Relaxed point defects in Al2MgSiN4 (Pmn21)

Each is one defect in a periodic cell, named by the atoms that it adds and removes. Nearby atoms may have rearranged, and its site needn't be the most stable one. Unless it was free, the lattice is the bulk crystal's, which may come from another functional.

One interstitial Al atom (Al17Mg8N32Si8, charge +3), loosely relaxed in r2SCAN:
65
Lattice="6.325 5.3306 -4.9825 6.325 -5.3306 -4.9825 -6.325 5.3306 -4.9825" pbc="T T T"
N 6.341 4.585 -12.897
Al 7.874 3.497 -12.484
Al 4.742 3.605 -12.442
N 6.313 1.063 -10.691
N 1.736 8.834 -10.657
N 8.088 3.559 -10.619
N 1.749 3.553 -10.546
N 4.568 3.553 -10.548
N 9.483 0.778 -10.411
N 3.158 6.067 -10.361
N 3.159 0.702 -10.29
Mg 6.354 4.478 -10.09
Al 1.577 1.779 -9.985
Al 4.741 1.78 -9.986
Al 7.904 1.783 -9.991
Al 1.586 7.079 -9.979
Si 3.159 4.368 -9.945
N 3.158 -1.337 -8.311
N 9.482 -1.048 -8.222
Mg 3.161 0.551 -8.089
N -1.354 1.795 -8.118
N 7.67 1.795 -8.119
N 3.159 4.193 -8.15
N 1.36 7.072 -8.1
N 1.521 1.831 -8.015
N 4.795 1.832 -8.013
N -0.105 4.63 -7.97
N 6.422 4.632 -7.972
N -1.44 7.155 -8.034
N 6.298 -0.744 -7.915
Al 1.398 3.709 -7.625
Al 4.92 3.712 -7.626
Al 4.766 -1.834 -7.501
Al 7.897 -1.726 -7.458
Mg 9.483 0.904 -7.526
Si 0.024 0.964 -7.455
Si 6.294 0.964 -7.454
Al -1.607 3.562 -7.544
Al 7.922 3.562 -7.544
Mg -3.167 6.194 -7.459
Mg 3.157 6.23 -7.549
Si -0.039 6.307 -7.454
Al 3.16 2.438 -6.678
N 6.33 -4.268 -5.708
N -0.003 1.082 -5.722
N 6.32 1.081 -5.721
N -1.746 3.503 -5.673
N 1.821 3.486 -5.698
N 4.498 3.486 -5.699
N 4.554 -1.773 -5.636
N 3.159 0.868 -5.518
Mg 6.288 -0.853 -5.107
Si -3.168 4.241 -5.062
Mg -0.019 4.446 -5.053
Mg 6.335 4.446 -5.052
Al 4.739 -3.548 -5.008
Si 3.158 -0.932 -5.046
Al -1.595 1.748 -4.996
Si 3.159 4.446 -4.959
Al 1.496 1.736 -4.887
Al 4.82 1.736 -4.886
N 3.158 -1.026 -3.296
N -1.37 1.742 -3.117
N 1.431 1.826 -3.052
Si 0.03 0.978 -2.471

One interstitial Al atom (Al17Mg8N32Si8, charge +2, atomic moments summing to 0.6 μB), loosely relaxed in r2SCAN:
65
Lattice="6.325 5.3306 -4.9825 6.325 -5.3306 -4.9825 -6.325 5.3306 -4.9825" pbc="T T T"
N 6.315 4.569 -12.911
Al 7.898 3.563 -12.489
Al 4.758 3.591 -12.446
N 6.391 1.044 -10.713
N 1.753 3.569 -10.584
N 4.565 3.568 -10.584
N 8.094 3.577 -10.604
N 1.74 8.863 -10.625
N 3.158 0.752 -10.369
N 9.483 0.759 -10.418
N 3.158 6.093 -10.422
Al 1.515 1.783 -10.09
Al 4.802 1.782 -10.089
Mg 6.331 4.466 -10.072
Al 7.93 1.795 -9.976
Si 3.158 4.398 -9.983
Al 1.607 7.093 -9.999
N 3.158 -1.15 -8.283
N 9.483 -1.084 -8.211
Mg 3.158 0.821 -8.212
N 1.311 1.791 -8.208
N 5.004 1.791 -8.207
N 3.158 4.289 -8.234
N -1.44 1.784 -8.104
N 7.756 1.784 -8.105
N 1.404 7.117 -8.12
N -1.379 7.127 -7.976
N 6.326 -0.761 -7.928
N -0.028 4.591 -7.945
N 6.344 4.591 -7.945
Al 1.502 3.585 -7.659
Al 4.814 3.585 -7.66
Mg 3.158 6.222 -7.553
Al 4.744 -1.768 -7.507
Al 7.883 -1.739 -7.464
Mg 9.483 0.876 -7.524
Si -0.036 0.953 -7.509
Si 6.352 0.953 -7.509
Al -1.585 3.556 -7.515
Al 7.901 3.556 -7.514
Si 0.047 6.28 -7.455
Al 3.159 2.318 -6.341
N 6.252 -4.286 -5.73
N -0.026 1.073 -5.747
N 6.343 1.073 -5.747
N 4.548 -1.754 -5.622
N -1.747 3.533 -5.643
N 1.807 3.454 -5.632
N 4.51 3.454 -5.632
N 3.159 0.857 -5.201
Mg 6.311 -0.865 -5.089
Mg -0.002 4.447 -5.062
Mg 6.318 4.448 -5.063
Al 4.712 -3.536 -4.993
Si 3.159 -0.939 -4.975
Al -1.615 1.763 -5.017
Si -3.166 4.308 -5.049
Si 3.158 4.441 -4.933
Al 1.401 1.708 -4.805
Al 4.917 1.708 -4.804
N 3.158 -1.08 -3.24
N -1.413 1.787 -3.138
N 1.371 1.796 -2.994
Mg 3.158 0.855 -2.557
Si -0.055 0.95 -2.473

One interstitial Si atom (Al16Mg8N32Si9, charge +4), loosely relaxed in r2SCAN:
65
Lattice="6.325 5.3306 -4.9825 6.325 -5.3306 -4.9825 -6.325 5.3306 -4.9825" pbc="T T T"
N 6.395 4.589 -12.881
Al 7.903 3.507 -12.472
Al 4.773 3.717 -12.545
N 6.417 1.038 -10.752
Al 1.522 1.81 -10.8
Al 4.803 1.811 -10.787
N 1.752 3.615 -10.663
N 4.574 3.617 -10.661
N 8.091 3.556 -10.585
N 1.759 8.943 -10.569
N 9.488 0.792 -10.406
N 3.162 6.128 -10.417
N 3.16 0.967 -10.27
Si 3.162 4.437 -10.102
Al 7.909 1.782 -9.96
Mg 6.338 4.477 -10.037
Al 1.582 7.132 -10.019
Mg 0.029 9.843 -9.972
Si 3.159 2.094 -8.765
N 3.161 3.931 -8.35
N 3.163 -1.104 -8.191
N 9.487 -0.993 -8.212
N -1.276 1.787 -8.086
N 7.602 1.787 -8.087
N 1.434 7.085 -8.148
N 4.66 1.739 -7.95
N 6.253 -0.741 -7.899
N 1.665 1.738 -7.941
N 0.023 4.544 -7.931
N 6.301 4.544 -7.933
N -1.387 7.135 -7.889
Al 7.876 -1.612 -7.565
Mg 9.488 0.969 -7.567
Al 4.747 -1.826 -7.489
Si 0.101 0.942 -7.456
Si 6.225 0.944 -7.457
Al -1.533 3.536 -7.451
Al 7.857 3.536 -7.451
Si 0.11 6.228 -7.504
Mg 3.161 6.195 -7.548
Al 1.506 3.556 -7.368
Al 4.818 3.555 -7.371
Mg 3.167 0.486 -7.003
N 6.233 -4.293 -5.771
N 0.051 1.12 -5.708
N 6.273 1.119 -5.709
N 4.559 -1.774 -5.602
N -1.76 3.612 -5.586
N 1.75 3.579 -5.516
N 4.574 3.578 -5.519
Mg 6.312 -0.855 -5.054
N 3.163 0.752 -5.055
Al 4.742 -3.549 -4.977
Al -1.584 1.802 -5.036
Si 3.163 4.437 -4.957
Mg -0.031 4.512 -4.99
Si 3.162 -1.063 -4.875
Al 1.565 1.819 -4.885
Al 4.76 1.819 -4.883
Si -3.164 4.376 -4.922
N 3.162 -1.234 -3.164
N -1.437 1.753 -3.165
Mg 3.165 0.761 -2.898
N 1.388 1.803 -2.907
Si -0.112 0.897 -2.522

One interstitial Si atom (Al16Mg8N32Si9, charge +3, atomic moments summing to 0.6 μB), loosely relaxed in r2SCAN:
65
Lattice="6.325 5.3306 -4.9825 6.325 -5.3306 -4.9825 -6.325 5.3306 -4.9825" pbc="T T T"
N 6.407 4.598 -12.892
Al 7.912 3.506 -12.499
Al 4.78 3.697 -12.54
N 6.358 1.061 -10.734
N 1.737 3.631 -10.662
N 4.587 3.632 -10.663
Al 1.635 1.776 -10.634
Al 4.688 1.777 -10.643
N 8.092 3.549 -10.61
N 1.741 8.855 -10.583
N 9.487 0.798 -10.395
N 3.163 6.119 -10.412
Si 3.162 4.431 -10.098
Al 7.89 1.781 -9.975
Mg 6.35 4.466 -10.035
Al 1.572 7.093 -10.002
Mg 0.061 9.843 -9.974
Si 3.165 2.309 -8.655
N 3.162 -1.107 -8.254
N 9.486 -0.988 -8.194
N 3.163 4.088 -8.246
N -1.269 1.781 -8.102
N 7.593 1.782 -8.103
N 1.424 7.073 -8.127
N 6.242 -0.732 -7.909
N 1.659 1.793 -7.918
N 4.666 1.792 -7.911
N -0.01 4.568 -7.92
N 6.334 4.569 -7.919
N -1.395 7.157 -7.943
Al 7.868 -1.636 -7.556
Mg 9.486 0.971 -7.566
Al 4.737 -1.824 -7.516
Si 0.1 0.947 -7.451
Al -1.541 3.52 -7.457
Al 7.866 3.521 -7.457
Mg 3.162 6.189 -7.541
Si 0.056 6.265 -7.488
Si 6.225 0.948 -7.449
Al 1.475 3.624 -7.329
Al 4.85 3.625 -7.327
Mg 3.161 0.49 -7.071
N 6.291 -4.269 -5.751
N 0.06 1.099 -5.708
N 6.266 1.099 -5.706
N 4.557 -1.781 -5.627
N -1.741 3.525 -5.6
N -3.163 5.996 -5.646
N 1.744 3.595 -5.498
N 4.582 3.595 -5.495
Mg 6.299 -0.864 -5.053
N 3.162 0.741 -5.098
Al 4.759 -3.55 -4.992
Al -1.571 1.762 -5.019
Si -3.163 4.329 -5.02
Mg -0.06 4.513 -4.992
Si 3.162 -1.062 -4.902
Al 1.573 1.814 -4.89
Al 4.751 1.814 -4.889
Si 3.162 4.447 -4.934
N 3.162 -1.267 -3.2
N -1.424 1.742 -3.144
N 1.393 1.827 -2.964
Mg 3.16 0.737 -2.833
Si -0.056 0.936 -2.505

N in place of one Mg atom (Al16Mg7N33Si8, charge +1), loosely relaxed in r2SCAN:
64
Lattice="6.325 5.3306 -4.9825 6.325 -5.3306 -4.9825 -6.325 5.3306 -4.9825" pbc="T T T"
N 6.33 4.565 -12.898
Al 4.742 3.556 -12.473
Al 7.877 3.541 -12.439
N 6.288 1.069 -10.746
N 4.577 3.549 -10.586
N 8.074 3.509 -10.567
N 1.777 3.551 -10.603
N 1.846 8.872 -10.592
N 9.475 0.742 -10.388
N 3.147 0.791 -10.398
N 3.178 6.101 -10.404
Al 7.882 1.693 -9.974
Al 1.558 1.811 -9.975
Al 4.747 1.77 -9.967
Si 3.168 4.361 -9.966
Mg 6.341 4.429 -10.01
Al 1.606 7.099 -9.956
N 3.167 -1.07 -8.195
N 9.476 -1.087 -8.219
N 3.16 4.255 -8.228
N -1.412 1.771 -8.075
N 1.389 1.783 -8.099
N 4.91 1.788 -8.093
N 7.719 1.776 -8.096
N -1.413 7.116 -8.098
N 1.406 7.116 -8.086
N 0.017 4.59 -8.018
N 6.329 4.566 -7.884
Al -1.506 3.586 -7.786
N 6.289 -0.756 -7.681
Al 7.879 -1.762 -7.513
Mg 9.468 0.849 -7.545
Si 0.005 0.941 -7.475
Mg 3.157 0.907 -7.485
Si 6.312 0.973 -7.461
Al 7.901 3.545 -7.502
Al 1.557 3.575 -7.493
Al 4.738 3.559 -7.481
Mg 3.14 6.174 -7.5
Si -0.012 6.272 -7.501
Al 4.749 -1.777 -7.429
N 6.318 -4.258 -5.715
N -0.001 1.058 -5.725
N 6.334 1.168 -5.718
N 1.808 3.494 -5.657
N 4.553 3.55 -5.602
N 4.543 -1.812 -5.541
N -1.506 3.764 -5.535
N 3.15 0.741 -5.394
Mg 6.343 -0.82 -5.184
N -0.486 4.263 -5.107
Mg 6.314 4.444 -5.057
Al 4.714 -3.604 -4.996
Si 3.133 -0.964 -4.973
Al 1.573 1.786 -4.988
Al 4.722 1.782 -4.987
Si 3.135 4.365 -4.981
Al -1.553 1.589 -4.924
Si -3.298 4.512 -4.889
N 3.158 -1.073 -3.213
N -1.418 1.784 -3.092
N 1.385 1.782 -3.108
Mg 3.152 0.885 -2.568
Si 0.006 0.948 -2.474

N in place of one Mg atom (Al16Mg7N33Si8, charge +3), loosely relaxed in r2SCAN:
64
Lattice="6.325 5.3306 -4.9825 6.325 -5.3306 -4.9825 -6.325 5.3306 -4.9825" pbc="T T T"
N 6.319 4.567 -12.906
Al 4.768 3.55 -12.484
Al 7.849 3.542 -12.44
N 1.743 3.598 -10.664
N 4.58 3.528 -10.601
N 8.054 3.473 -10.559
N 1.895 8.832 -10.591
N 6.203 0.657 -10.502
N 9.498 0.742 -10.401
N 3.105 0.797 -10.411
N 3.21 6.128 -10.381
Al 1.54 1.816 -9.983
Si 3.174 4.395 -9.985
Mg 6.328 4.466 -9.991
Al 1.608 7.062 -9.967
Al 7.959 1.694 -9.94
Al 4.601 1.8 -9.937
N 6.136 -0.667 -8.418
N 3.109 -1.062 -8.188
N 9.502 -1.071 -8.226
N 3.152 4.241 -8.247
N -1.412 1.811 -8.053
N 1.391 1.79 -8.105
N 4.867 1.819 -8.098
N 7.738 1.778 -8.099
N 0.027 4.528 -7.959
N -1.399 7.067 -8.05
N 1.359 7.069 -8.024
N 6.341 4.562 -7.856
Al 7.976 -1.823 -7.555
Al 4.649 -1.824 -7.518
Mg 3.121 0.883 -7.473
Mg 9.503 0.863 -7.508
Si -0.001 0.951 -7.481
Si 6.294 1.072 -7.543
Al 1.58 3.547 -7.488
Al -1.51 3.591 -7.511
Al 4.735 3.591 -7.479
Al 7.933 3.557 -7.493
Si -0.03 6.17 -7.52
Mg 3.155 6.164 -7.53
N 6.326 1.023 -5.8
N 6.309 -4.245 -5.709
N 0.005 1.074 -5.734
N 4.574 -1.773 -5.649
N 1.799 3.527 -5.627
N 4.554 3.508 -5.593
N 3.137 0.732 -5.381
N -1.44 3.879 -5.423
Mg 6.35 4.461 -5.07
Al 4.732 -3.555 -4.981
Si 3.152 -0.983 -4.978
Mg 6.32 -0.887 -5.039
Al 4.721 1.725 -4.994
Al 1.571 1.769 -4.999
Si 3.175 4.379 -4.978
Al -1.513 1.75 -4.945
Si -3.211 4.49 -4.904
N -0.376 4.715 -4.864
N 3.201 -1.105 -3.22
N -1.414 1.769 -3.096
N 1.373 1.781 -3.123
Mg 3.131 0.847 -2.58
Si -0.009 0.949 -2.461

N in place of one Mg atom (Al16Mg7N33Si8, charge -1), loosely relaxed in r2SCAN:
64
Lattice="6.325 5.3306 -4.9825 6.325 -5.3306 -4.9825 -6.325 5.3306 -4.9825" pbc="T T T"
N 6.314 4.566 -12.889
Al 4.749 3.549 -12.46
Al 7.887 3.529 -12.452
N 1.819 3.501 -10.564
N 4.613 3.47 -10.574
N 8.036 3.473 -10.563
N 1.708 8.891 -10.568
N 3.158 0.731 -10.397
N 9.578 0.797 -10.423
N 3.174 6.05 -10.383
Al 4.772 1.638 -9.986
Al 1.612 1.752 -9.963
Si 3.2 4.332 -9.959
Mg 6.33 4.459 -10.006
Al 1.595 7.111 -9.976
Al 7.927 1.597 -9.931
N 3.143 -1.098 -8.215
N 9.478 -1.078 -8.221
N 3.175 4.232 -8.216
N 4.939 1.745 -8.104
N -1.395 1.78 -8.101
N 1.409 1.781 -8.07
N 7.724 1.767 -8.05
N -0.028 4.547 -8.067
N -1.408 7.101 -8.065
N 1.408 7.089 -8.1
N 6.311 4.578 -7.886
Al 1.522 3.601 -7.584
Si 0.008 6.206 -7.57
Al 4.745 -1.762 -7.484
Al 7.874 -1.746 -7.463
N 6.305 -0.777 -7.492
Mg 3.164 0.84 -7.531
Mg 9.5 0.874 -7.501
Si -0.008 0.951 -7.47
Al 4.747 3.529 -7.492
Al 7.886 3.549 -7.468
Al -1.578 3.571 -7.477
Mg 3.184 6.189 -7.547
Si 6.326 0.934 -7.404
N 0.064 6.202 -5.804
N 6.341 -4.231 -5.725
N -0.015 1.075 -5.727
N 6.297 1.186 -5.671
N -1.869 3.486 -5.664
N 1.67 3.799 -5.678
N 4.491 -1.781 -5.592
N 4.494 3.532 -5.608
N 3.091 0.791 -5.407
Mg 6.309 -0.854 -5.239
Mg 6.284 4.465 -5.054
Al 4.757 -3.519 -4.992
Si 3.099 -0.971 -4.972
Al -1.589 1.812 -5.003
Al 4.691 1.775 -4.968
Al 1.506 1.866 -5.008
Si -3.167 4.341 -4.995
Si 3.158 4.463 -4.981
N 0.737 4.932 -4.97
N 3.129 -1.072 -3.231
N -1.405 1.791 -3.116
N 1.385 1.819 -3.129
Mg 3.132 0.861 -2.553
Si -0.009 0.972 -2.491

N in place of one Mg atom (Al16Mg7N33Si8, charge -3), loosely relaxed in r2SCAN:
64
Lattice="6.325 5.3306 -4.9825 6.325 -5.3306 -4.9825 -6.325 5.3306 -4.9825" pbc="T T T"
N 6.293 4.564 -12.854
Al 4.743 3.538 -12.43
Al 7.858 3.542 -12.423
N 6.364 1.236 -10.792
N 1.816 3.505 -10.568
N 8.073 3.55 -10.557
N 4.577 3.525 -10.549
N 1.769 8.932 -10.548
N 3.18 0.766 -10.407
N 9.49 0.759 -10.403
N 3.174 6.07 -10.376
Al 4.8 1.668 -9.969
Al 7.901 1.743 -9.971
Al 1.621 1.757 -9.972
Mg 6.326 4.457 -10.017
Al 1.624 7.156 -9.966
Si 3.18 4.358 -9.94
N 9.502 -1.077 -8.212
N -1.383 1.76 -8.174
N 3.172 4.237 -8.197
N 3.041 -1.042 -8.139
N 1.396 1.786 -8.095
N 4.948 1.772 -8.073
N 7.757 1.797 -8.073
N -1.416 7.117 -8.102
N 1.418 7.121 -8.109
N 0.018 4.596 -8.014
N 6.352 4.562 -7.902
Al 4.806 -1.711 -7.755
Al -1.525 3.572 -7.648
Al 7.907 -1.76 -7.484
N 6.402 -0.725 -7.514
Mg 3.157 0.878 -7.51
Mg 9.518 0.874 -7.514
Si -0.005 0.955 -7.482
Al 1.546 3.584 -7.456
Al 4.769 3.556 -7.476
Al 7.943 3.571 -7.45
Mg 3.147 6.186 -7.531
Si 0.011 6.288 -7.478
Si 6.361 0.969 -7.415
N -1.989 3.346 -5.9
N 6.355 -4.259 -5.728
N 4.543 -1.795 -5.654
N 0.004 1.08 -5.734
N 6.339 1.212 -5.68
N 1.859 3.507 -5.647
N 4.606 3.59 -5.592
N 3.168 0.777 -5.415
Mg 6.338 -0.833 -5.267
Al 4.74 -3.551 -5.068
Si 3.17 -0.954 -5.028
Al -1.538 1.829 -4.967
Al 1.574 1.826 -5.006
Al 4.732 1.811 -4.985
Si 3.155 4.375 -4.992
Mg 6.351 4.472 -5.004
Si -3.03 4.393 -4.913
N -1.221 4.047 -4.678
N 3.167 -1.066 -3.285
N -1.417 1.708 -3.078
N 1.405 1.784 -3.115
Mg 3.17 0.848 -2.548
Si 0.007 0.944 -2.485

N in place of one Mg atom (Al16Mg7N33Si8, charge -5), loosely relaxed in r2SCAN:
64
Lattice="6.325 5.3306 -4.9825 6.325 -5.3306 -4.9825 -6.325 5.3306 -4.9825" pbc="T T T"
N 6.343 4.543 -12.89
Al 4.841 3.462 -12.464
Al 7.879 3.499 -12.432
N 6.313 1.263 -10.876
N 1.785 3.536 -10.648
N 4.58 3.53 -10.596
N 8.043 3.515 -10.566
N 9.548 0.706 -10.464
N 3.164 6.071 -10.462
N 1.704 8.985 -10.529
N 3.157 0.776 -10.42
Al 1.596 7.136 -10.064
Al 4.784 1.722 -10.014
Al 1.585 1.799 -10.029
Si 3.156 4.356 -10.029
Mg 6.325 4.411 -10
Al 7.837 1.493 -9.809
N 7.63 -0.072 -8.762
N 3.17 4.199 -8.282
N 9.66 -1.286 -8.232
N 3.098 -1.083 -8.205
N 4.974 1.731 -8.158
N -1.36 7.064 -8.193
N 1.446 7.087 -8.169
N -1.441 1.739 -8.068
N 1.372 1.733 -8.148
N 7.727 2.118 -7.99
N 0.004 4.539 -8.017
N 6.284 4.658 -7.913
Al 7.739 -1.578 -7.695
Si 6.487 0.787 -7.625
Mg 9.324 0.759 -7.649
Si -0.023 0.92 -7.479
Mg 3.2 0.856 -7.545
Al 1.551 3.529 -7.534
Al 4.775 3.503 -7.516
Al -1.584 3.588 -7.476
Mg 3.132 6.108 -7.539
Si 0.027 6.249 -7.538
Al 4.577 -1.855 -7.379
Al 7.893 3.754 -7.412
N 6.004 -0.895 -7.292
N 6.374 1.142 -5.769
N 1.899 3.387 -5.772
N 6.304 -4.217 -5.744
N -0.02 1.035 -5.737
N 4.58 3.541 -5.656
N -1.873 3.505 -5.648
N 4.409 -1.908 -5.464
N 3.156 0.718 -5.437
Mg 6.254 -0.875 -5.264
Al 4.773 1.767 -5.079
Al 4.687 -3.62 -4.958
Al -1.609 1.798 -5.038
Al 1.569 1.777 -5.046
Si 3.064 4.34 -4.95
Si -3.163 4.388 -4.974
Mg 6.262 4.482 -5.033
Si 3.086 -0.987 -4.931
N 3.154 -0.938 -3.184
N 1.328 1.836 -3.169
N -1.501 1.759 -3.136
Mg 3.153 1.02 -2.599
Si -0.058 1.021 -2.518

N in place of one Mg atom (Al16Mg7N33Si8, charge +2, atomic moments summing to 0.7 μB), loosely relaxed in r2SCAN:
64
Lattice="6.325 5.3306 -4.9825 6.325 -5.3306 -4.9825 -6.325 5.3306 -4.9825" pbc="T T T"
N 6.316 4.568 -12.898
Al 4.759 3.547 -12.481
Al 7.851 3.542 -12.439
N 1.736 3.607 -10.678
N 4.577 3.525 -10.598
N 8.051 3.469 -10.555
N 1.883 8.837 -10.586
N 6.192 0.708 -10.521
N 9.5 0.74 -10.403
N 3.098 0.8 -10.404
N 3.211 6.132 -10.382
Al 1.546 1.825 -9.994
Si 3.17 4.393 -9.992
Mg 6.322 4.469 -9.999
Al 1.601 7.065 -9.965
Al 7.936 1.676 -9.947
Al 4.624 1.781 -9.941
N 6.169 -0.685 -8.347
N 3.102 -1.059 -8.183
N 9.501 -1.074 -8.227
N 3.152 4.245 -8.249
N -1.417 1.809 -8.055
N 1.384 1.792 -8.112
N 4.864 1.821 -8.093
N 7.723 1.772 -8.098
N -1.396 7.066 -8.049
N 1.356 7.069 -8.023
N 0.021 4.525 -7.95
N 6.339 4.569 -7.87
Al 7.92 -1.783 -7.594
Al 4.664 -1.796 -7.523
Mg 3.118 0.887 -7.483
Mg 9.494 0.862 -7.514
Si -0.004 0.953 -7.479
Si 6.279 1.034 -7.546
Al 1.579 3.548 -7.485
Al -1.518 3.589 -7.485
Al 4.738 3.586 -7.478
Al 7.924 3.552 -7.491
Si -0.031 6.167 -7.483
Mg 3.158 6.172 -7.536
N 6.328 1.019 -5.796
N 6.309 -4.242 -5.714
N 0.006 1.078 -5.733
N 4.571 -1.777 -5.645
N 1.855 3.497 -5.64
N 4.592 3.516 -5.588
N 3.145 0.727 -5.383
N -1.505 3.858 -5.427
Mg 6.363 4.467 -5.059
Al 4.729 -3.555 -4.984
Si 3.151 -0.988 -4.975
Mg 6.318 -0.886 -5.028
Al 4.733 1.728 -4.992
Al -1.514 1.782 -4.955
Al 1.577 1.765 -4.996
Si 3.197 4.371 -4.98
Si -3.19 4.482 -4.91
N -0.32 4.663 -4.893
N 3.195 -1.106 -3.216
N -1.413 1.783 -3.1
N 1.377 1.785 -3.123
Mg 3.129 0.854 -2.57
Si -0.007 0.956 -2.47

N in place of one Mg atom (Al16Mg7N33Si8, charge -2, atomic moments summing to 0.7 μB), loosely relaxed in r2SCAN:
64
Lattice="6.325 5.3306 -4.9825 6.325 -5.3306 -4.9825 -6.325 5.3306 -4.9825" pbc="T T T"
N 6.313 4.559 -12.883
Al 4.755 3.538 -12.441
Al 7.877 3.539 -12.436
N 6.349 1.189 -10.78
N 1.808 3.511 -10.564
N 4.581 3.523 -10.558
N 8.09 3.538 -10.567
N 1.796 8.917 -10.583
N 3.138 0.791 -10.443
N 9.493 0.758 -10.385
N 3.166 6.059 -10.417
Al 4.781 1.668 -9.975
Al 7.894 1.73 -9.979
Al 1.59 1.775 -9.977
Mg 6.341 4.423 -10.015
Al 1.627 7.141 -9.968
Si 3.178 4.345 -9.947
N 9.508 -1.095 -8.219
N 3.079 -1.049 -8.178
N 3.173 4.255 -8.203
N -1.393 1.777 -8.114
N 1.399 1.783 -8.097
N 4.938 1.764 -8.08
N 7.745 1.804 -8.088
N -1.405 7.117 -8.102
N 1.429 7.116 -8.108
N 0.013 4.593 -8.002
N 6.344 4.566 -7.902
Al 4.841 -1.699 -7.694
Mg 9.49 0.849 -7.561
Al -1.519 3.584 -7.589
Al 7.921 -1.763 -7.476
N 6.428 -0.715 -7.506
Si 0.006 0.943 -7.482
Mg 3.158 0.881 -7.494
Al 4.76 3.55 -7.484
Al 1.55 3.586 -7.462
Al 7.933 3.57 -7.483
Mg 3.165 6.199 -7.512
Si 0.014 6.284 -7.48
Si 6.361 0.977 -7.416
N 6.328 -4.253 -5.731
N 4.551 -1.798 -5.655
N 0.02 1.037 -5.734
N 6.342 1.226 -5.682
N -1.841 3.396 -5.728
N 1.829 3.508 -5.641
N 4.589 3.579 -5.604
N 3.17 0.765 -5.4
Mg 6.341 -0.822 -5.252
Al 4.734 -3.545 -5.029
Si 3.181 -0.964 -5.013
Al -1.563 1.679 -5.004
Al 1.576 1.814 -5.003
Al 4.733 1.81 -4.984
Si 3.147 4.365 -4.995
Mg 6.341 4.46 -5.039
Si -3.136 4.459 -4.943
N -1.289 4.208 -4.648
N 3.184 -1.077 -3.259
N -1.403 1.749 -3.13
N 1.4 1.788 -3.115
Mg 3.165 0.867 -2.582
Si 0.004 0.953 -2.494

N in place of one Mg atom (Al16Mg7N33Si8, charge -4, atomic moments summing to 0.7 μB), loosely relaxed in r2SCAN:
64
Lattice="6.325 5.3306 -4.9825 6.325 -5.3306 -4.9825 -6.325 5.3306 -4.9825" pbc="T T T"
N 6.335 4.549 -12.886
Al 4.821 3.48 -12.468
Al 7.87 3.501 -12.435
N 6.295 1.255 -10.873
N 1.784 3.539 -10.655
N 4.57 3.531 -10.597
N 8.053 3.503 -10.566
N 3.16 6.071 -10.461
N 1.709 8.968 -10.547
N 9.509 0.692 -10.409
N 3.15 0.773 -10.417
Al 1.601 7.133 -10.054
Al 4.77 1.723 -10.011
Al 1.579 1.795 -10.026
Si 3.157 4.362 -10.02
Mg 6.327 4.417 -10.02
Al 7.807 1.526 -9.837
N 7.471 -0.076 -8.679
N 9.639 -1.231 -8.251
N 3.166 4.206 -8.273
N 3.085 -1.085 -8.214
N -1.374 7.079 -8.195
N 1.435 7.09 -8.167
N 1.375 1.747 -8.145
N 4.97 1.744 -8.147
N -1.435 1.753 -8.072
N 7.757 2.085 -8.006
N 0.006 4.547 -8.015
N 6.302 4.642 -7.926
Al 7.795 -1.614 -7.647
Si 6.453 0.849 -7.567
Mg 9.364 0.784 -7.627
Mg 3.189 0.856 -7.557
Si -0.019 0.93 -7.48
Al 1.55 3.536 -7.516
Al 4.781 3.517 -7.535
Al -1.572 3.591 -7.465
Mg 3.115 6.111 -7.521
Si 0.015 6.256 -7.538
Al 4.557 -1.878 -7.421
N 6.005 -0.907 -7.365
Al 7.912 3.736 -7.432
N 6.369 1.122 -5.762
N 6.295 -4.223 -5.746
N -0.014 1.044 -5.738
N 1.906 3.408 -5.743
N 4.62 3.536 -5.668
N -1.863 3.506 -5.638
N 4.437 -1.891 -5.512
N 3.157 0.72 -5.447
Mg 6.271 -0.886 -5.249
Al 4.765 1.756 -5.077
Al 4.686 -3.61 -4.959
Al -1.607 1.793 -5.038
Al 1.572 1.78 -5.04
Si 3.152 4.298 -4.995
Si -3.166 4.383 -4.981
Mg 6.291 4.487 -5.029
Si 3.1 -0.985 -4.947
N 3.173 -0.955 -3.201
N 1.342 1.831 -3.158
N -1.502 1.735 -3.135
Mg 3.158 0.988 -2.592
Si -0.05 1.006 -2.52

N in place of one Al atom (Al15Mg8N33Si8, charge +2), loosely relaxed in r2SCAN:
64
Lattice="6.325 5.3306 -4.9825 6.325 -5.3306 -4.9825 -6.325 5.3306 -4.9825" pbc="T T T"
N 6.326 4.56 -12.933
Al 4.742 3.529 -12.495
Al 7.911 3.542 -12.463
N 6.372 1.071 -10.711
N 4.543 3.51 -10.595
N 8.072 3.554 -10.578
N 1.808 8.846 -10.585
N 1.621 3.253 -10.464
N 9.505 0.747 -10.402
N 3.127 5.978 -10.363
N 3.342 0.656 -10.347
Al 4.773 1.72 -9.978
Al 7.92 1.776 -9.972
Mg 6.333 4.45 -10.005
Al 1.589 7.096 -9.956
N 1.079 2.136 -9.855
Si 3.216 4.302 -9.872
N 1.207 1.946 -8.506
N 3.169 -1.133 -8.208
N 9.459 -1.095 -8.189
N 3.18 4.212 -8.166
N -1.467 1.779 -8.089
N 4.973 1.821 -8.09
N 7.748 1.79 -8.091
N -1.406 7.098 -8.103
N 1.414 7.1 -8.085
N 6.344 -0.766 -7.869
N -0.015 4.574 -7.915
Mg 3.195 0.858 -7.785
N 6.354 4.623 -7.774
Al 4.751 -1.764 -7.479
Al 7.872 -1.818 -7.548
Mg 9.444 0.831 -7.492
Si -0.115 0.893 -7.538
Si 6.348 0.969 -7.463
Al -1.596 3.574 -7.462
Al 7.951 3.556 -7.47
Al 1.557 3.667 -7.474
Mg 3.179 6.203 -7.53
Si 0.003 6.296 -7.466
Al 4.785 3.553 -7.42
Mg -3.134 6.186 -7.394
N 0.053 1.074 -5.819
N 6.337 1.092 -5.721
N 6.513 -3.998 -5.569
N 4.549 -1.782 -5.605
N -1.728 3.448 -5.593
N 1.772 3.532 -5.626
N 4.601 3.583 -5.553
N 3.171 0.771 -5.542
Mg 6.417 4.474 -5.061
Si 3.142 -0.917 -5.006
Mg 6.207 -0.783 -5.018
Al -1.564 1.717 -4.998
Al 1.64 1.75 -5.042
Al 4.73 1.776 -5.007
Si -3.108 4.345 -4.979
Si 3.172 4.372 -4.967
Mg -0.016 4.462 -5.042
Al 4.618 -3.499 -4.944
N 3.173 -1.044 -3.256
N 1.468 1.766 -3.152
N -1.349 1.766 -3.076
Si 0.09 1.007 -2.526
